Relaxed point defects in ErMgAu (P-62m)

Each is one defect in a periodic cell, named by the atoms that it adds and removes. Nearby atoms may have rearranged, and its site needn't be the most stable one. Unless it was free, the lattice is the bulk crystal's, which may come from another functional.

One interstitial O atom (Au18Er18Mg18O), relaxed in r2SCAN with the lattice free:
55
Lattice="7.5282 0.0043 8.0726 -3.7612 6.5413 8.0737 -3.7636 -6.5367 8.0685" pbc="T T T"
Er -1.574 -2.732 4.004
Au -0.129 -0.31 4.008
Er 3.136 -0.036 4.003
Er -1.416 2.737 4.02
Mg -1.876 0.013 6.048
Mg 0.936 1.639 5.963
Mg 0.962 -1.636 6.071
Er -1.526 -2.686 8.02
Au 0.015 0.044 8.023
Er 3.098 0.03 8.011
Er -1.535 2.695 8.059
Au -3.777 -2.053 9.925
Au 3.76 -2.158 10.046
Mg 0.93 -1.592 10.05
Mg 5.639 0.023 10.041
Mg -2.806 4.908 10.018
Mg -2.843 -4.891 10.124
Au 0.002 -4.334 10.069
Mg -1.838 0.017 10.055
Mg 0.958 1.63 10.078
Au -3.75 2.186 10.057
Au 3.787 2.197 10.073
Au 0.027 4.366 10.066
O -3.058 -4.286 12.079
Er 2.213 -3.831 12.074
Er -1.603 -2.701 12.078
Er -4.417 0.037 12.079
Au 0.014 0.028 12.085
Er 3.116 0.015 12.087
Er -1.523 2.693 12.079
Er 2.248 3.872 12.087
Au -0.003 -4.347 14.085
Au 3.763 -2.164 14.103
Mg -6.583 -1.589 14.123
Mg 0.925 -1.604 14.085
Mg -1.843 0.019 14.11
Mg 0.951 1.64 14.09
Au -3.747 2.181 14.109
Au 3.793 2.217 14.094
Au 0.026 4.37 14.101
Au -3.778 -2.041 14.244
Au 3.762 -6.493 16.141
Er 2.211 -3.826 16.096
Er -1.511 -2.679 16.133
Au 0.023 0.016 16.118
Er 3.086 0.057 16.086
Er -1.513 2.699 16.124
Er 2.222 3.866 16.121
Er -4.43 0.071 16.18
Mg 0.948 -1.605 18.139
Mg -1.838 0.017 18.142
Mg 0.938 1.627 18.134
Au 0.024 0.015 20.152
Mg -1.843 0.025 22.166
Mg 0.932 1.626 22.165
